Relaxed point defects in CaMgZnP2 (P3m1)

Each is one defect in a periodic cell, named by the atoms that it adds and removes. Nearby atoms may have rearranged, and its site needn't be the most stable one. Unless it was free, the lattice is the bulk crystal's, which may come from another functional.

P in place of one Mg atom (Ca10Mg9P21Zn10, charge +1), loosely relaxed in r2SCAN:
50
Lattice="-6.1761 -3.5658 -6.88 -6.1761 -3.5658 6.88 -8.2348 7.1316 0" pbc="T T T"
P -10.29 -1.189 -5.129
P -12.337 2.37 -5.135
Zn -8.226 -2.369 -4.467
Zn -12.351 4.752 -4.461
Zn -14.406 1.187 -4.362
Zn -10.284 1.201 -4.383
Mg -8.198 -4.722 -2.593
Mg -14.403 -1.206 -2.561
Mg -10.257 -1.139 -2.59
Mg -8.232 2.343 -2.601
Mg -12.385 2.396 -2.597
P -6.171 -1.184 -2.517
P -10.261 -5.909 -1.792
P -12.299 -2.361 -1.788
P -8.065 -2.262 -1.832
P -4.285 -2.285 -1.831
P -6.185 1.009 -1.823
P -14.412 1.193 -1.79
P -10.307 1.234 -1.786
P -8.254 4.728 -1.798
Ca -14.4 -3.578 -0.027
Ca -10.32 -3.588 0.029
Ca -16.452 0 -0.027
Ca -12.345 0.016 -0.019
Ca -4.107 0.001 0.044
Ca -10.258 3.541 0.044
Ca -6.172 3.583 0.034
Ca -8.251 0.02 0.058
Ca -14.406 3.54 0.058
P -12.353 -4.757 1.705
P -14.403 -1.185 1.739
P -10.292 5.939 1.748
P -10.294 -1.191 1.75
P -6.176 -1.19 1.772
P -16.469 2.367 1.758
P -12.343 2.376 1.763
P -8.225 2.378 1.773
Zn -12.357 -2.375 2.401
Zn -8.231 -2.381 2.521
Zn -4.114 -2.376 2.524
Zn -14.407 1.181 2.511
Zn -10.304 1.181 2.523
Zn -6.164 1.189 2.528
Mg -8.261 -4.745 4.293
Mg -10.294 -1.24 4.288
Mg -6.17 -1.186 4.322
Mg -12.357 2.388 4.312
P -8.238 -2.387 5.098
P -10.312 1.146 5.089
Ca -14.403 3.564 6.87

Ca in place of one P atom (Ca11Mg10P19Zn10, charge +1, atomic moments summing to 0.9 μB), relaxed in r2SCAN:
50
Lattice="-6.1761 -3.5658 -6.88 -6.1761 -3.5658 6.88 -8.2348 7.1316 0" pbc="T T T"
P -10.365 -1.238 -5.089
P -12.325 2.302 -5.077
Zn -8.251 -2.424 -4.494
Zn -12.292 4.722 -4.39
Zn -14.405 1.122 -4.273
Zn -10.339 1.148 -4.288
Mg -6.122 -1.162 -2.926
Mg -10.352 -1.249 -2.562
Mg -16.533 2.331 -2.557
Mg -8.239 2.315 -2.588
Mg -12.361 2.374 -2.551
Mg -14.36 -1.228 -2.521
P -8.149 -2.338 -1.922
P -4.114 -2.353 -1.829
P -10.309 1.143 -1.76
P -14.427 1.172 -1.762
P -6.144 1.17 -1.827
P -8.251 4.697 -1.821
P -10.375 -5.874 -1.507
P -12.355 -2.457 -1.531
Ca -8.176 0.022 -0.082
Ca -14.364 3.585 -0.087
Ca -14.828 -3.354 0.016
Ca -9.847 -3.293 -0.034
Ca -4.122 -0.012 -0.049
Ca -10.316 3.502 -0.03
Ca -6.215 3.529 -0.035
Ca -16.5 0.048 0.064
Ca -12.357 -0.016 0.055
Ca -8.255 6.679 0.063
Ca -12.298 -4.707 0.496
P -8.167 -4.695 1.803
P -14.453 -1.157 1.78
P -6.169 -1.19 1.758
P -10.212 -1.116 1.801
P -12.373 2.374 1.78
P -8.232 2.358 1.794
P -10.339 5.839 1.798
Zn -12.377 4.726 2.319
Zn -6.212 1.175 2.366
Zn -12.318 -2.297 2.481
Zn -8.184 -2.332 2.544
Zn -14.42 1.19 2.513
Zn -10.29 1.236 2.532
Mg -8.231 -4.7 4.334
Mg -10.259 -1.173 4.327
Mg -6.129 -1.158 4.261
Mg -12.415 2.494 4.326
P -10.371 1.259 5.06
P -8.158 -2.31 5.271

Ca in place of one P atom (Ca11Mg10P19Zn10, charge +3), relaxed in r2SCAN:
50
Lattice="-6.1761 -3.5658 -6.88 -6.1761 -3.5658 6.88 -8.2348 7.1316 0" pbc="T T T"
P -10.335 -1.218 -5.076
P -12.338 2.328 -5.059
Zn -8.349 -2.462 -4.355
Zn -14.416 1.117 -4.251
Zn -10.331 1.155 -4.257
Zn -12.108 4.608 -4.236
Mg -6.11 -1.169 -2.858
Mg -8.282 2.309 -2.561
Mg -14.362 -1.235 -2.523
Mg -10.371 -1.231 -2.537
Mg -16.529 2.302 -2.54
Mg -12.38 2.334 -2.514
P -8.141 -2.335 -1.928
P -4.102 -2.361 -1.829
P -6.141 1.173 -1.842
P -8.25 4.687 -1.846
P -10.322 1.139 -1.74
P -14.439 1.156 -1.747
P -10.39 -5.868 -1.481
P -12.354 -2.473 -1.51
Ca -9.805 -3.284 -0.085
Ca -8.183 0.032 -0.065
Ca -14.359 3.571 -0.08
Ca -14.891 -3.314 -0.025
Ca -4.123 -0.005 -0.022
Ca -10.309 3.496 -0.016
Ca -6.224 3.538 -0.049
Ca -8.245 6.62 0.017
Ca -16.496 0.036 0.051
Ca -12.367 -0.007 0.05
Ca -12.306 -4.684 0.438
P -8.216 -4.71 1.812
P -14.428 -1.19 1.788
P -10.236 -1.175 1.808
P -6.179 -1.194 1.759
P -8.216 2.343 1.793
P -12.38 2.404 1.773
P -10.325 5.887 1.803
Zn -4.143 -2.383 2.341
Zn -6.202 1.168 2.412
Zn -8.185 -2.345 2.52
Zn -14.41 1.186 2.525
Zn -10.309 1.234 2.531
Zn -12.33 -2.076 2.633
Mg -6.139 -1.169 4.256
Mg -12.42 2.508 4.315
Mg -8.215 -4.663 4.367
Mg -10.208 -1.181 4.351
P -10.387 1.257 5.027
P -8.137 -2.302 5.348

Ca in place of one P atom (Ca11Mg10P19Zn10, charge +5), loosely relaxed in r2SCAN:
50
Lattice="-6.1761 -3.5658 -6.88 -6.1761 -3.5658 6.88 -8.2348 7.1316 0" pbc="T T T"
P -10.319 -1.13 -5.036
P -12.4 2.416 -5.049
Zn -10.163 1.179 -4.507
Zn -8.306 -2.416 -4.318
Zn -14.63 1.308 -4.291
Mg -12.391 0.787 -3.002
Ca -10.78 3.795 -3.041
Mg -6.406 -1.067 -2.678
Mg -8.376 -4.789 -2.506
Mg -14.57 -1.166 -2.465
Mg -10.151 -1.131 -2.485
Mg -8.096 2.274 -2.534
P -12.35 -2.145 -1.781
P -8.365 4.702 -1.77
P -10.461 -5.943 -1.672
P -8.185 -2.41 -1.727
P -6.113 1.124 -1.701
P -14.468 1.258 -1.749
P -10.302 1.309 -1.738
Ca -16.489 -0.018 -0.05
Ca -14.443 -3.515 -0.024
Ca -10.355 -3.409 -0.029
Ca -0.212 -0.048 0.044
Ca -6.337 -3.629 0.118
Ca -8.212 0.037 0.086
Ca -12.373 0.114 0.074
Ca -4.141 0.163 0.126
Ca -6.214 3.566 0.054
Ca -10.216 3.482 0.3
P -12.455 -4.711 1.74
Zn -10.474 -5.865 1.818
P -8.354 -4.765 1.841
P -14.403 -1.185 1.781
P -6.225 -1.171 1.814
P -2.216 -1.187 1.805
P -10.36 -1.095 1.767
P -12.437 2.427 1.844
P -8.229 2.434 1.881
Zn -14.332 1.082 2.437
Zn -12.312 -2.341 2.477
Zn -8.386 -2.138 2.523
Zn -4.258 -2.359 2.619
Zn -10.343 1.213 2.636
Zn -6.199 1.255 2.606
Mg -7.067 -3.978 3.887
Mg -10.349 -1.165 4.33
Mg -6.234 -0.994 4.391
Mg -12.375 2.363 4.418
P -8.282 -2.288 5.13
P -10.375 1.172 5.177

Ca in place of one P atom (Ca11Mg10P19Zn10, charge -1), relaxed in r2SCAN:
50
Lattice="-6.1761 -3.5658 -6.88 -6.1761 -3.5658 6.88 -8.2348 7.1316 0" pbc="T T T"
P -10.402 -1.255 -5.056
P -12.313 2.241 -5.059
Zn -8.163 -2.383 -4.686
Zn -4.188 -2.333 -4.565
Zn -14.402 1.114 -4.252
Zn -10.343 1.133 -4.267
Mg -6.153 -1.169 -3.012
Mg -8.198 2.313 -2.58
Mg -8.283 -4.737 -2.539
Mg -10.301 -1.269 -2.542
Mg -14.387 -1.217 -2.483
Mg -12.348 2.417 -2.55
P -8.142 -2.328 -1.828
P -4.136 -2.336 -1.79
P -6.146 1.147 -1.782
P -8.259 4.697 -1.763
P -10.3 1.147 -1.743
P -14.42 1.188 -1.735
P -10.361 -5.882 -1.554
P -12.36 -2.442 -1.561
Ca -6.124 -3.521 -0.047
Ca -8.164 0.02 -0.05
Ca -4.123 -0.014 -0.031
Ca -10.33 3.514 -0.002
Ca -6.208 3.494 0.016
Ca -14.787 -3.38 0.126
Ca -9.889 -3.315 0.093
Ca -12.348 -0.028 0.083
Ca -16.526 0.068 0.098
Ca -8.251 6.711 0.174
Ca -12.318 -4.741 0.372
P -8.093 -4.656 1.83
P -6.141 -1.172 1.779
P -14.498 -1.103 1.804
P -10.173 -1.059 1.827
P -12.359 2.339 1.821
P -8.255 2.373 1.83
P -10.355 5.79 1.832
Zn -12.319 -2.454 2.279
Zn -6.229 1.194 2.44
Zn -12.37 4.697 2.409
Zn -14.415 1.21 2.539
Zn -8.164 -2.303 2.566
Zn -10.276 1.245 2.562
Mg -8.251 -4.723 4.341
Mg -10.299 -1.18 4.337
Mg -6.133 -1.156 4.251
Mg -12.418 2.454 4.371
P -10.366 1.249 5.127
P -8.165 -2.309 5.255

Ca in place of one P atom (Ca11Mg10P19Zn10, charge -3), relaxed in r2SCAN:
50
Lattice="-6.1761 -3.5658 -6.88 -6.1761 -3.5658 6.88 -8.2348 7.1316 0" pbc="T T T"
P -12.332 2.261 -5.055
P -10.379 -1.225 -5.049
Zn -8.114 -2.317 -4.696
Zn -4.273 -2.326 -4.556
Zn -14.42 1.114 -4.278
Zn -10.334 1.153 -4.3
Mg -6.19 -1.075 -3.013
Mg -8.162 2.275 -2.582
Mg -12.361 2.419 -2.55
Mg -8.297 -4.735 -2.532
Mg -10.286 -1.262 -2.548
Mg -14.367 -1.237 -2.495
P -8.147 -2.32 -1.815
P -4.168 -2.323 -1.805
P -8.265 4.679 -1.795
P -14.424 1.176 -1.743
P -10.297 1.159 -1.747
P -6.136 1.174 -1.662
P -12.342 -2.452 -1.593
P -10.362 -5.903 -1.543
Ca -6.146 -3.53 -0.054
Ca -8.157 0.023 0.002
Ca -4.105 -0.009 0.004
Ca -10.328 3.519 -0.013
Ca -6.197 3.51 0.043
Ca -14.738 -3.359 0.138
Ca -9.928 -3.282 0.113
Ca -12.342 -0.056 0.078
Ca -16.535 0.053 0.098
Ca -8.294 6.658 0.162
Ca -12.311 -4.735 0.353
P -8.107 -4.669 1.819
P -6.121 -1.214 1.776
P -14.507 -1.09 1.806
P -12.35 2.315 1.821
P -8.246 2.382 1.827
P -10.162 -1.06 1.865
P -10.371 5.785 1.851
Zn -12.346 -2.469 2.151
Zn -12.381 4.668 2.352
Zn -14.421 1.216 2.541
Zn -6.202 1.198 2.465
Zn -8.15 -2.313 2.58
Zn -10.245 1.254 2.579
Mg -6.116 -1.168 4.24
Mg -8.269 -4.739 4.335
Mg -10.31 -1.196 4.365
Mg -12.41 2.437 4.372
P -10.348 1.247 5.134
P -8.154 -2.325 5.239

Ca in place of one P atom (Ca11Mg10P19Zn10, charge +2, atomic moments summing to 0.4 μB), loosely relaxed in r2SCAN:
50
Lattice="-6.1761 -3.5658 -6.88 -6.1761 -3.5658 6.88 -8.2348 7.1316 0" pbc="T T T"
P -10.287 -1.227 -5.088
P -12.303 2.284 -5.078
Zn -12.267 4.655 -4.354
Zn -8.41 -2.542 -4.303
Zn -14.382 1.133 -4.268
Zn -10.301 1.168 -4.277
Mg -6.115 -1.154 -2.891
Mg -8.229 2.314 -2.596
Mg -14.356 -1.221 -2.541
Mg -10.373 -1.217 -2.539
Mg -16.527 2.286 -2.527
Mg -12.355 2.356 -2.544
P -8.156 -2.346 -1.912
P -8.248 4.696 -1.851
P -4.111 -2.361 -1.845
P -14.419 1.167 -1.758
P -10.299 1.155 -1.755
P -6.142 1.17 -1.833
P -10.386 -5.87 -1.488
P -12.357 -2.458 -1.533
Ca -8.179 0.038 -0.072
Ca -4.12 -0.006 -0.06
Ca -6.201 3.523 -0.06
Ca -14.363 3.577 -0.088
Ca -14.847 -3.275 -0.038
Ca -9.872 -3.286 -0.037
Ca -10.307 3.501 -0.042
Ca -8.198 6.635 0.025
Ca -16.497 0.045 0.059
Ca -12.356 -0.008 0.056
Ca -12.374 -4.737 0.474
P -8.219 -4.692 1.803
P -6.163 -1.183 1.75
P -14.444 -1.142 1.775
P -10.218 -1.124 1.802
P -12.372 2.405 1.765
P -8.205 2.365 1.782
P -10.313 5.87 1.8
Zn -4.141 -2.387 2.309
Zn -6.186 1.174 2.365
Zn -12.331 -2.303 2.471
Zn -8.189 -2.325 2.526
Zn -14.442 1.194 2.502
Zn -10.288 1.233 2.523
Mg -8.232 -4.683 4.337
Mg -10.257 -1.172 4.323
Mg -6.131 -1.16 4.254
Mg -12.418 2.51 4.3
P -10.38 1.274 5.026
P -8.154 -2.301 5.298

Ca in place of one P atom (Ca11Mg10P19Zn10, charge +4, atomic moments summing to 0.2 μB), loosely relaxed in r2SCAN:
50
Lattice="-6.1761 -3.5658 -6.88 -6.1761 -3.5658 6.88 -8.2348 7.1316 0" pbc="T T T"
P -10.318 -1.131 -5.055
P -12.398 2.423 -5.06
Zn -10.18 1.207 -4.501
Zn -8.267 -2.371 -4.277
Zn -14.627 1.32 -4.301
Mg -12.397 0.776 -3.01
Ca -10.942 3.865 -2.898
Mg -6.073 -1.26 -2.584
Mg -8.367 -4.759 -2.495
Mg -14.581 -1.177 -2.483
Mg -10.145 -1.125 -2.502
Mg -8.136 2.291 -2.542
P -12.353 -2.14 -1.797
P -14.48 1.236 -1.758
P -8.384 4.711 -1.759
P -10.456 -5.936 -1.689
P -8.167 -2.374 -1.742
P -6.148 1.107 -1.746
P -10.319 1.308 -1.734
Ca -14.443 -3.515 -0.012
Ca -10.346 -3.405 -0.033
Ca -16.498 -0.017 -0.045
Ca -8.208 0.029 0.048
Ca -6.217 3.548 0.042
Ca -6.252 -3.589 0.052
Ca -0.2 -0.022 0.055
Ca -12.379 0.102 0.079
Ca -4.136 0.083 0.058
Ca -10.272 3.517 0.303
P -8.329 -4.764 1.813
P -12.455 -4.702 1.753
P -14.401 -1.194 1.771
P -6.22 -1.158 1.812
P -2.206 -1.164 1.821
P -10.366 -1.108 1.768
Zn -10.472 -5.843 1.852
P -12.451 2.419 1.858
P -8.249 2.433 1.861
Zn -14.377 1.073 2.439
Zn -8.373 -2.131 2.503
Zn -12.332 -2.378 2.551
Zn -4.248 -2.349 2.629
Zn -10.359 1.201 2.621
Zn -6.2 1.254 2.579
Mg -7.113 -3.994 3.897
Mg -10.365 -1.174 4.334
Mg -6.232 -0.987 4.381
Mg -12.394 2.357 4.42
P -8.276 -2.266 5.125
P -10.383 1.169 5.17

Ca in place of one P atom (Ca11Mg10P19Zn10, charge -2, atomic moments summing to 0.4 μB), relaxed in r2SCAN:
50
Lattice="-6.1761 -3.5658 -6.88 -6.1761 -3.5658 6.88 -8.2348 7.1316 0" pbc="T T T"
P -10.401 -1.238 -5.057
P -12.321 2.252 -5.055
Zn -8.143 -2.338 -4.703
Zn -4.216 -2.325 -4.551
Zn -14.41 1.112 -4.267
Zn -10.343 1.137 -4.279
Mg -6.173 -1.112 -3.014
Mg -8.176 2.288 -2.582
Mg -8.293 -4.737 -2.533
Mg -10.291 -1.266 -2.547
Mg -14.378 -1.226 -2.492
Mg -12.353 2.416 -2.547
P -8.143 -2.326 -1.823
P -4.155 -2.331 -1.795
P -8.262 4.686 -1.786
P -14.421 1.181 -1.736
P -10.297 1.151 -1.739
P -6.14 1.161 -1.707
P -12.352 -2.447 -1.586
P -10.361 -5.894 -1.54
Ca -6.137 -3.523 -0.05
Ca -8.159 0.018 -0.02
Ca -4.113 -0.009 -0.013
Ca -10.326 3.519 -0.01
Ca -6.205 3.502 0.029
Ca -14.756 -3.377 0.131
Ca -9.908 -3.297 0.107
Ca -12.345 -0.045 0.077
Ca -16.534 0.062 0.1
Ca -8.271 6.675 0.167
Ca -12.309 -4.742 0.363
P -8.095 -4.66 1.825
P -6.131 -1.192 1.779
P -14.51 -1.1 1.804
P -10.17 -1.057 1.846
P -12.354 2.329 1.819
P -8.253 2.38 1.825
P -10.359 5.793 1.842
Zn -12.343 -2.462 2.179
Zn -12.371 4.687 2.368
Zn -14.418 1.21 2.542
Zn -6.221 1.199 2.47
Zn -8.158 -2.309 2.592
Zn -10.26 1.25 2.571
Mg -6.119 -1.164 4.246
Mg -8.261 -4.734 4.338
Mg -10.311 -1.189 4.351
Mg -12.412 2.449 4.372
P -10.354 1.249 5.13
P -8.16 -2.318 5.24

Mg in place of one P atom (Ca10Mg11P19Zn10, charge +1), relaxed in r2SCAN:
50
Lattice="-6.1761 -3.5658 -6.88 -6.1761 -3.5658 6.88 -8.2348 7.1316 0" pbc="T T T"
P -10.245 -1.2 -5.116
P -12.277 2.265 -5.131
Zn -12.248 4.591 -4.456
Zn -14.363 1.166 -4.35
Zn -8.544 -2.614 -4.262
Zn -10.242 1.191 -4.348
Mg -14.401 -1.18 -2.585
Mg -10.328 -1.133 -2.56
Mg -16.431 2.301 -2.566
Mg -12.338 2.36 -2.587
Mg -8.223 2.377 -2.591
Mg -6.16 -1.043 -2.419
P -8.208 -2.364 -1.875
P -4.133 -2.357 -1.881
P -10.292 -5.931 -1.774
P -12.344 -2.381 -1.751
P -14.382 1.184 -1.773
P -10.28 1.207 -1.765
P -8.255 4.749 -1.837
P -6.173 1.267 -1.694
Ca -10.171 -3.487 -0.074
Ca -14.549 -3.41 -0.091
Ca -8.156 6.912 -0.09
Ca -16.469 0.004 -0.015
Ca -12.351 0.002 0.016
Ca -4.084 0.012 0
Ca -8.24 0.052 0.027
Ca -14.373 3.561 -0.022
Ca -10.296 3.554 -0.035
Ca -6.173 3.561 -0.013
Mg -12.392 -4.842 1.696
P -8.246 -4.708 1.734
P -12.357 2.392 1.74
P -10.279 -1.164 1.768
P -6.162 -1.184 1.759
P -14.437 -1.114 1.757
P -8.218 2.385 1.762
P -10.276 5.894 1.758
Zn -12.42 -2.357 2.456
Zn -8.23 -2.336 2.497
Zn -14.461 1.216 2.48
Zn -10.29 1.189 2.493
Zn -6.186 1.174 2.496
Zn -12.367 4.737 2.513
Mg -8.248 -4.701 4.277
Mg -10.293 -1.191 4.299
Mg -6.171 -1.185 4.329
Mg -12.363 2.386 4.266
P -10.314 1.218 5.057
P -8.213 -2.343 5.166

Mg in place of one P atom (Ca10Mg11P19Zn10, charge +3), relaxed in r2SCAN:
50
Lattice="-6.1761 -3.5658 -6.88 -6.1761 -3.5658 6.88 -8.2348 7.1316 0" pbc="T T T"
P -12.355 2.466 -5.083
P -10.31 -1.037 -5.018
Zn -14.513 1.416 -4.395
Zn -10.164 1.402 -4.431
Zn -8.145 -2.291 -4.313
Mg -12.329 0.214 -3.346
Mg -8.238 -4.69 -2.554
Mg -5.965 -1.182 -2.577
Mg -8.212 2.421 -2.575
Mg -14.579 -1.163 -2.474
Mg -10.059 -1.158 -2.473
Mg -12.328 3.004 -2.49
P -14.282 1.333 -1.861
P -10.299 -5.843 -1.754
P -12.325 -2.195 -1.836
P -6.157 1.2 -1.78
P -10.391 1.327 -1.849
P -8.34 4.798 -1.776
P -8.054 -2.328 -1.74
Ca -14.415 -3.487 0.016
Ca -10.276 -3.465 0.005
Ca -16.479 0.085 -0.003
Ca -8.171 0.061 0.049
Ca -6.2 3.62 -0.028
Ca -12.321 0.122 0.051
Ca -4.126 0.219 0.126
Ca -6.243 -3.555 0.153
Ca -10.191 3.584 0.154
P -14.359 -1.089 1.735
P -12.336 -4.675 1.75
P -8.257 -4.695 1.787
P -10.275 -1.101 1.762
P -6.157 -1.146 1.776
P -2.105 -1.079 1.752
P -12.349 2.469 1.783
P -8.168 2.494 1.861
Zn -10.303 -5.831 2.297
Zn -12.329 -2.305 2.53
Zn -6.156 1.154 2.536
Zn -8.263 -2.306 2.571
Zn -4.121 -2.303 2.569
Zn -10.348 1.232 2.579
Zn -14.435 1.252 2.569
Mg -8.409 -4.765 4.331
Mg -10.309 -1.121 4.317
Mg -6.193 -1.114 4.338
Mg -12.435 2.472 4.339
P -8.278 -2.341 5.107
P -10.387 1.251 5.147
Ca -6.224 -3.498 6.838

Mg in place of one P atom (Ca10Mg11P19Zn10, charge +5), loosely relaxed in r2SCAN:
50
Lattice="-6.1761 -3.5658 -6.88 -6.1761 -3.5658 6.88 -8.2348 7.1316 0" pbc="T T T"
P -10.308 -1.139 -5.04
P -12.351 2.439 -4.999
Zn -10.108 1.122 -4.517
Zn -8.283 -2.403 -4.32
Zn -14.633 1.294 -4.295
Mg -10.505 3.491 -3.348
Mg -12.395 0.795 -3
Mg -6.398 -1.063 -2.649
Mg -8.334 -4.755 -2.525
Mg -14.596 -1.165 -2.482
Mg -10.168 -1.142 -2.486
Mg -8.056 2.25 -2.534
P -12.366 -2.157 -1.792
P -10.296 1.353 -1.801
P -8.445 4.672 -1.811
P -10.395 -5.898 -1.692
P -8.188 -2.388 -1.705
P -6.084 1.132 -1.685
P -14.47 1.249 -1.741
Ca -16.515 -0.008 -0.074
Ca -14.435 -3.468 -0.019
Ca -10.35 -3.448 -0.01
Ca -0.116 0.024 0.036
Ca -6.317 -3.629 0.14
Ca -12.369 0.121 0.074
Ca -8.208 0.051 0.088
Ca -6.21 3.577 0.061
Ca -4.126 0.184 0.151
Ca -10.25 3.509 0.199
P -12.425 -4.703 1.773
P -14.389 -1.154 1.791
P -2.165 -1.161 1.772
P -10.32 -1.103 1.767
P -6.189 -1.139 1.791
P -12.407 2.448 1.806
P -16.593 2.288 1.879
P -8.246 2.46 1.855
Zn -10.463 -5.892 2.062
Zn -12.278 -2.325 2.483
Zn -8.289 -2.102 2.543
Zn -14.331 1.172 2.476
Zn -4.21 -2.335 2.614
Zn -10.365 1.238 2.599
Zn -6.226 1.257 2.595
Mg -7.839 -4.302 4.19
Mg -10.348 -1.123 4.324
Mg -6.181 -1.038 4.359
Mg -12.469 2.433 4.363
P -8.274 -2.202 5.172
P -10.442 1.211 5.15

Mg in place of one P atom (Ca10Mg11P19Zn10, charge -1), relaxed in r2SCAN:
50
Lattice="-6.1761 -3.5658 -6.88 -6.1761 -3.5658 6.88 -8.2348 7.1316 0" pbc="T T T"
P -10.387 -1.239 -5.103
P -12.297 2.293 -5.123
Zn -8.294 -2.418 -4.591
Zn -12.285 4.731 -4.545
Zn -10.303 1.142 -4.359
Zn -14.402 1.176 -4.355
Mg -8.238 -4.735 -2.594
Mg -10.293 -1.213 -2.579
Mg -8.226 2.348 -2.597
Mg -12.344 2.401 -2.597
Mg -14.403 -1.181 -2.548
Mg -6.151 -1.113 -2.548
P -4.117 -2.358 -1.797
P -8.193 -2.347 -1.809
P -14.405 1.207 -1.787
P -10.297 1.178 -1.778
P -8.252 4.728 -1.799
P -10.301 -5.93 -1.745
P -12.358 -2.395 -1.704
P -6.171 1.224 -1.718
Ca -6.148 -3.551 -0.01
Ca -14.576 -3.511 -0.002
Ca -10.121 -3.474 -0.007
Ca -16.476 0.026 0.004
Ca -12.351 -0.007 0.012
Ca -8.222 0.022 0.007
Ca -4.116 -0.011 0.001
Ca -10.31 3.545 -0.014
Ca -6.189 3.54 0.014
Ca -8.238 6.95 -0.005
Mg -12.347 -4.783 1.599
P -6.164 -1.183 1.791
P -14.451 -1.141 1.759
P -10.246 -1.097 1.773
P -12.344 2.339 1.765
P -16.365 2.409 1.753
P -8.251 2.396 1.788
P -10.335 5.845 1.767
Zn -12.341 -2.358 2.385
Zn -8.211 -2.347 2.513
Zn -14.407 1.196 2.48
Zn -10.271 1.226 2.517
Zn -6.216 1.187 2.515
Zn -12.355 4.712 2.503
Mg -8.247 -4.743 4.277
Mg -10.307 -1.185 4.296
Mg -12.375 2.385 4.306
Mg -6.172 -1.187 4.351
P -8.234 -2.364 5.117
P -10.317 1.216 5.103

Mg in place of one P atom (Ca10Mg11P19Zn10, charge -3), loosely relaxed in r2SCAN:
50
Lattice="-6.1761 -3.5658 -6.88 -6.1761 -3.5658 6.88 -8.2348 7.1316 0" pbc="T T T"
P -10.364 -1.226 -5.122
P -12.311 2.31 -5.111
Zn -8.211 -2.373 -4.557
Zn -4.145 -2.348 -4.487
Zn -10.305 1.148 -4.386
Zn -14.408 1.191 -4.378
Mg -6.149 -1.162 -2.71
Mg -8.23 -4.702 -2.592
Mg -14.423 -1.159 -2.565
Mg -10.247 -1.209 -2.595
Mg -8.195 2.331 -2.601
Mg -12.339 2.422 -2.581
P -12.354 -2.313 -1.805
P -18.485 1.163 -1.803
P -14.407 1.222 -1.781
P -10.282 1.183 -1.792
P -8.247 4.727 -1.816
P -8.207 -2.354 -1.725
P -6.178 1.192 -1.671
P -12.345 4.756 -1.694
Ca -14.514 -3.539 -0.022
Ca -10.182 -3.492 0.013
Ca -6.159 -3.516 0.02
Ca -16.497 0.031 0.008
Ca -12.348 -0.022 -0.009
Ca -8.186 -0.007 0.022
Ca -4.139 -0.02 0.01
Ca -6.184 3.531 0.022
Ca -10.309 3.555 0.001
Ca -8.242 7.003 -0.015
Mg -12.344 -4.768 1.42
P -14.461 -1.139 1.747
P -12.344 2.324 1.747
P -10.248 -1.095 1.767
P -16.381 2.402 1.76
P -8.257 2.406 1.773
P -10.325 5.861 1.764
P -6.152 -1.18 1.875
Zn -12.36 -2.426 2.34
Zn -14.42 1.194 2.483
Zn -10.268 1.215 2.503
Zn -12.327 4.71 2.54
Zn -8.212 -2.354 2.561
Zn -6.192 1.22 2.558
Mg -8.282 -4.775 4.284
Mg -10.352 -1.216 4.291
Mg -12.362 2.363 4.291
Mg -6.173 -1.183 4.531
P -8.292 -2.401 5.072
P -10.311 1.197 5.097

Mg in place of one P atom (Ca10Mg11P19Zn10, charge +2, atomic moments summing to 0.3 μB), relaxed in r2SCAN:
50
Lattice="-6.1761 -3.5658 -6.88 -6.1761 -3.5658 6.88 -8.2348 7.1316 0" pbc="T T T"
P -12.354 2.45 -5.09
P -10.314 -1.049 -5.029
Zn -4.136 -2.237 -4.487
Zn -14.508 1.411 -4.404
Zn -10.172 1.399 -4.445
Zn -8.137 -2.274 -4.32
Mg -12.326 0.258 -3.332
Mg -5.889 -1.223 -2.61
Mg -8.213 2.419 -2.576
Mg -8.222 -4.681 -2.544
Mg -14.579 -1.155 -2.475
Mg -10.054 -1.161 -2.479
Mg -12.338 3.099 -2.453
P -14.279 1.331 -1.857
P -10.385 1.318 -1.85
P -10.295 -5.846 -1.767
P -8.03 -2.317 -1.755
P -12.323 -2.187 -1.827
P -6.155 1.178 -1.794
P -8.362 4.798 -1.781
Ca -14.426 -3.492 0.011
Ca -10.264 -3.486 0.011
Ca -16.497 0.099 0.015
Ca -8.165 0.056 0.037
Ca -6.21 3.612 -0.03
Ca -6.17 -3.522 0.148
Ca -12.322 0.133 0.052
Ca -4.123 0.148 0.117
Ca -10.256 3.605 0.147
P -12.355 -4.658 1.68
P -8.24 -4.679 1.741
P -14.361 -1.087 1.735
P -10.271 -1.102 1.76
P -6.163 -1.129 1.803
P -2.094 -1.072 1.772
P -12.349 2.448 1.824
P -8.182 2.492 1.853
Zn -12.33 -2.324 2.516
Zn -6.16 1.174 2.544
Zn -8.251 -2.322 2.565
Zn -4.12 -2.305 2.574
Zn -10.345 1.231 2.581
Zn -14.451 1.267 2.567
Mg -8.484 -4.808 4.314
Mg -10.308 -1.136 4.317
Mg -6.203 -1.11 4.356
Mg -12.441 2.455 4.356
P -8.283 -2.366 5.101
P -10.383 1.242 5.151
Ca -6.215 -3.498 6.846

Mg in place of one P atom (Ca10Mg11P19Zn10, charge +4, atomic moments summing to 0.2 μB), relaxed in r2SCAN:
50
Lattice="-6.1761 -3.5658 -6.88 -6.1761 -3.5658 6.88 -8.2348 7.1316 0" pbc="T T T"
P -10.301 -1.129 -5.051
P -12.342 2.446 -5.012
Zn -10.108 1.149 -4.546
Zn -8.222 -2.354 -4.31
Zn -14.622 1.292 -4.324
Mg -10.669 3.45 -3.184
Mg -12.386 0.802 -3.003
Mg -6.148 -1.168 -2.602
Mg -8.311 -4.73 -2.535
Mg -14.592 -1.17 -2.497
Mg -10.155 -1.154 -2.502
Mg -8.083 2.292 -2.537
P -12.36 -2.176 -1.804
P -14.46 1.238 -1.757
P -10.296 1.317 -1.772
P -8.487 4.713 -1.827
P -10.37 -5.888 -1.719
P -8.141 -2.358 -1.738
P -6.099 1.141 -1.726
Ca -16.516 0.024 -0.058
Ca -14.421 -3.472 -0.019
Ca -10.324 -3.457 -0.015
Ca -0.096 0.045 -0.002
Ca -6.213 3.577 0.044
Ca -6.253 -3.61 0.088
Ca -8.198 0.036 0.064
Ca -12.373 0.101 0.095
Ca -4.134 0.174 0.141
Ca -10.277 3.539 0.19
P -8.313 -4.75 1.827
P -12.396 -4.693 1.768
P -14.396 -1.128 1.792
P -10.305 -1.117 1.772
P -6.182 -1.145 1.78
P -2.144 -1.135 1.766
P -12.411 2.44 1.805
P -8.246 2.457 1.833
Zn -10.411 -5.841 2.174
Zn -12.291 -2.337 2.526
Zn -8.26 -2.206 2.542
Zn -14.423 1.238 2.522
Zn -4.189 -2.333 2.597
Zn -10.366 1.232 2.585
Zn -6.221 1.247 2.581
Mg -8.272 -4.456 4.31
Mg -10.329 -1.119 4.326
Mg -6.18 -1.063 4.339
Mg -12.491 2.435 4.35
P -10.444 1.224 5.146
P -8.264 -2.219 5.164
